Relaxed structures: In(101) on Li-ended LiAlO2(101) (γ-LiAlO2 structure)

The metal film is strained to fit the substrate, and the learned potential PET-MAD placed it. DFT then relaxed the substrate's upper half and the film's two nearest planes, with the rest of the film rigid.

The substrate's slab alone (24 Al, 24 Li and 48 O atoms), relaxed in r2SCAN+rVV10:
96
Lattice="-8.0807 5.1427 0 -8.0807 -5.1427 0 0 0 33.0551" pbc="T T F"
O -13.043 1.299 5.5
O -4.962 1.299 5.5
O -7.016 -0.831 5.919
O -7.016 4.312 5.919
Al -14.522 0.74 6.029
Al -6.441 0.74 6.029
O -10.341 0.896 6.5
O -2.26 0.896 6.5
Al -11.905 1.706 6.714
Al -3.824 1.706 6.714
Al -10.308 -0.763 6.811
Al -2.227 -0.763 6.811
O -11.701 -1.706 6.876
O -3.62 -1.706 6.876
O -7.287 -3.451 7.191
O -7.287 1.692 7.191
Al -7.358 -1.701 7.348
Al -7.358 3.442 7.348
Li -9.127 -3.544 7.747
O -9.054 -1.447 7.739
Li -9.127 1.598 7.747
O -9.054 3.696 7.739
O -12.467 1.087 8.312
O -4.386 1.087 8.312
Li -12.678 -0.965 8.351
Li -4.598 -0.965 8.351
O -6.369 -1.463 8.8
O -6.369 3.68 8.8
Li -6.155 -3.502 8.861
Li -6.155 1.641 8.861
O -9.837 -3.651 9.534
Li -9.802 -1.612 9.482
O -9.837 1.491 9.534
Li -9.802 3.531 9.482
Al -11.473 0.911 9.764
Al -3.392 0.911 9.764
O -11.474 -0.849 9.971
O -3.394 -0.849 9.971
O -7.113 -4.277 10.343
O -7.113 0.866 10.343
Al -6.919 -0.89 10.374
Al -6.919 4.253 10.374
Al -8.608 -3.472 10.778
O -8.402 -1.718 10.824
Al -8.608 1.671 10.778
O -8.402 3.424 10.824
O -12.164 1.718 11.161
O -4.083 1.718 11.161
Al -12.158 -1.671 11.372
Al -4.077 -1.671 11.372
O -13.78 -1.071 11.632
O -5.699 -1.069 11.632
Li -13.807 0.957 11.816
Li -5.727 0.958 11.82
O -9.172 -4.062 12.34
O -9.174 1.083 12.34
Li -9.32 -0.98 12.364
Li -9.318 4.162 12.368
O -11.127 -1.491 12.787
O -3.049 -1.49 12.789
Li -10.982 1.604 12.798
Li -2.901 1.602 12.799
Li -6.495 -1.639 13.272
Li -6.491 3.505 13.276
O -6.519 -3.618 13.46
O -6.52 1.52 13.469
Al -8.129 -4.249 13.753
Al -8.134 0.896 13.753
O -8.103 -0.864 13.959
O -8.102 4.276 13.96
O -11.925 0.855 14.348
Al -11.653 -0.911 14.361
Al -3.576 -0.911 14.363
O -3.848 0.855 14.353
O -13.156 -1.701 14.777
O -5.079 -1.701 14.785
Al -13.422 1.696 14.788
Al -5.342 1.698 14.796
O -8.834 -3.471 15.192
O -8.837 1.67 15.195
Al -8.767 -1.69 15.411
Al -8.771 3.453 15.412
O -10.393 -1.041 15.564
O -2.314 -1.039 15.564
Li -10.489 0.9 15.62
Li -2.405 0.902 15.613
Li -14.184 -0.647 15.901
Li -6.095 -0.633 15.901
O -14.118 1.151 16.282
O -6.036 1.158 16.295
Li -7.821 0.596 16.547
Li -7.829 -4.532 16.551
O -7.673 -1.262 16.698
O -7.689 3.884 16.709
Li -6.533 -2.547 17.239
Li -6.574 2.581 17.275

The strained film alone (36 In atoms), relaxed in r2SCAN+rVV10:
36
Lattice="-8.0807 5.1427 0 -8.0807 -5.1427 0 0 0 33.0551" pbc="T T F"
In -2.607 -0.331 19.339
In -13.18 -0.201 19.311
In -7.82 3.265 19.349
In -7.981 -3.766 19.362
In -10.812 -2.222 19.39
In -5.277 -2.061 19.352
In -8.102 -0.496 19.411
In -5.415 1.279 19.404
In -10.478 1.55 19.352
In -6.151 -3.762 22.094
In -8.919 -2.119 22.123
In -3.449 -2.047 22.105
In -6.224 -0.411 22.116
In -11.47 -0.263 22.073
In -0.774 -0.326 22.1
In -3.542 1.324 22.12
In -8.749 1.441 22.08
In -6.083 3.177 22.092
In -9.951 -3.875 24.809
In -12.644 -2.161 24.809
In -7.257 -2.161 24.809
In -15.338 -0.447 24.809
In -9.951 -0.447 24.809
In -4.564 -0.447 24.809
In -12.644 1.268 24.809
In -7.257 1.268 24.809
In -9.951 2.982 24.809
In -8.068 -3.708 27.508
In -10.761 -1.994 27.508
In -5.374 -1.994 27.508
In -13.455 -0.28 27.508
In -8.068 -0.28 27.508
In -2.681 -0.28 27.508
In -10.761 1.434 27.508
In -5.374 1.434 27.508
In -8.068 3.148 27.508

The substrate's slab alone (24 Al, 24 Li and 48 O atoms), relaxed in r2SCAN+rVV10:
96
Lattice="-8.0807 5.1427 0 -8.0807 -5.1427 0 0 0 33.0551" pbc="T T F"
O -13.043 1.299 5.5
O -4.962 1.299 5.5
O -7.016 -0.831 5.919
O -7.016 4.312 5.919
Al -14.522 0.74 6.029
Al -6.441 0.74 6.029
O -10.341 0.896 6.5
O -2.26 0.896 6.5
Al -11.905 1.706 6.714
Al -3.824 1.706 6.714
Al -10.308 -0.763 6.811
Al -2.227 -0.763 6.811
O -11.701 -1.706 6.876
O -3.62 -1.706 6.876
O -7.287 -3.451 7.191
O -7.287 1.692 7.191
Al -7.358 -1.701 7.348
Al -7.358 3.442 7.348
Li -9.127 -3.544 7.747
O -9.054 -1.447 7.739
Li -9.127 1.598 7.747
O -9.054 3.696 7.739
O -12.467 1.087 8.312
O -4.386 1.087 8.312
Li -12.678 -0.965 8.351
Li -4.598 -0.965 8.351
O -6.369 -1.463 8.8
O -6.369 3.68 8.8
Li -6.155 -3.502 8.861
Li -6.155 1.641 8.861
O -9.837 -3.651 9.534
Li -9.802 -1.612 9.482
O -9.837 1.491 9.534
Li -9.802 3.531 9.482
Al -11.473 0.911 9.764
Al -3.392 0.911 9.764
O -11.474 -0.849 9.971
O -3.394 -0.849 9.971
O -7.113 -4.277 10.343
O -7.113 0.866 10.343
Al -6.919 -0.89 10.374
Al -6.919 4.253 10.374
Al -8.608 -3.472 10.778
O -8.402 -1.718 10.824
Al -8.608 1.671 10.778
O -8.402 3.424 10.824
O -12.164 1.718 11.161
O -4.083 1.718 11.161
Al -12.158 -1.671 11.372
Al -4.077 -1.671 11.372
O -13.781 -1.07 11.633
O -5.7 -1.07 11.633
Li -13.807 0.958 11.819
Li -5.726 0.958 11.819
O -9.173 -4.061 12.339
O -9.173 1.082 12.339
Li -9.32 -0.981 12.364
Li -9.32 4.162 12.364
O -11.13 -1.491 12.789
O -3.049 -1.491 12.789
Li -10.982 1.602 12.801
Li -2.901 1.602 12.801
Li -6.485 -1.635 13.284
Li -6.485 3.508 13.284
O -6.515 -3.622 13.47
O -6.515 1.521 13.47
Al -8.129 -4.25 13.748
Al -8.129 0.892 13.748
O -8.104 -0.868 13.954
O -8.104 4.275 13.954
Al -11.65 -0.913 14.365
Al -3.57 -0.913 14.365
O -11.921 0.854 14.357
O -3.84 0.854 14.357
O -13.153 -1.702 14.792
O -5.072 -1.702 14.792
Al -13.419 1.693 14.798
Al -5.338 1.693 14.798
O -8.83 -3.475 15.19
O -8.83 1.667 15.19
Al -8.762 -1.693 15.406
Al -8.762 3.45 15.406
O -10.385 -1.042 15.564
O -2.305 -1.042 15.564
Li -10.483 0.902 15.626
Li -2.402 0.901 15.626
Li -14.128 -0.655 15.962
Li -6.048 -0.655 15.962
O -14.105 1.15 16.298
O -6.025 1.15 16.298
Li -7.811 -4.548 16.524
Li -7.811 0.595 16.524
O -7.668 -1.269 16.697
O -7.668 3.874 16.697
Li -6.57 -2.572 17.265
Li -6.57 2.57 17.265

The strained film alone (36 In atoms), relaxed in r2SCAN+rVV10:
36
Lattice="-8.0807 5.1427 0 -8.0807 -5.1427 0 0 0 33.0551" pbc="T T F"
In -7.927 -4.073 19.104
In -10.621 -2.359 19.104
In -5.234 -2.359 19.104
In -13.314 -0.644 19.104
In -7.927 -0.644 19.104
In -2.54 -0.644 19.104
In -10.621 1.07 19.104
In -5.234 1.07 19.104
In -7.927 2.784 19.104
In -8.713 -2.32 21.868
In -11.407 -0.605 21.868
In -6.02 -0.605 21.868
In -14.1 1.109 21.868
In -8.713 1.109 21.868
In -3.326 1.109 21.868
In -11.407 2.823 21.868
In -6.02 2.823 21.868
In -8.713 4.537 21.868
In -9.632 -3.835 24.592
In -12.325 -2.121 24.592
In -6.938 -2.121 24.592
In -15.019 -0.406 24.592
In -9.632 -0.406 24.592
In -4.244 -0.406 24.592
In -12.325 1.308 24.592
In -6.938 1.308 24.592
In -9.632 3.022 24.592
In -7.749 -3.668 27.291
In -10.442 -1.954 27.291
In -5.055 -1.954 27.291
In -13.136 -0.24 27.291
In -7.749 -0.24 27.291
In -2.362 -0.24 27.291
In -10.442 1.474 27.291
In -5.055 1.474 27.291
In -7.749 3.189 27.291
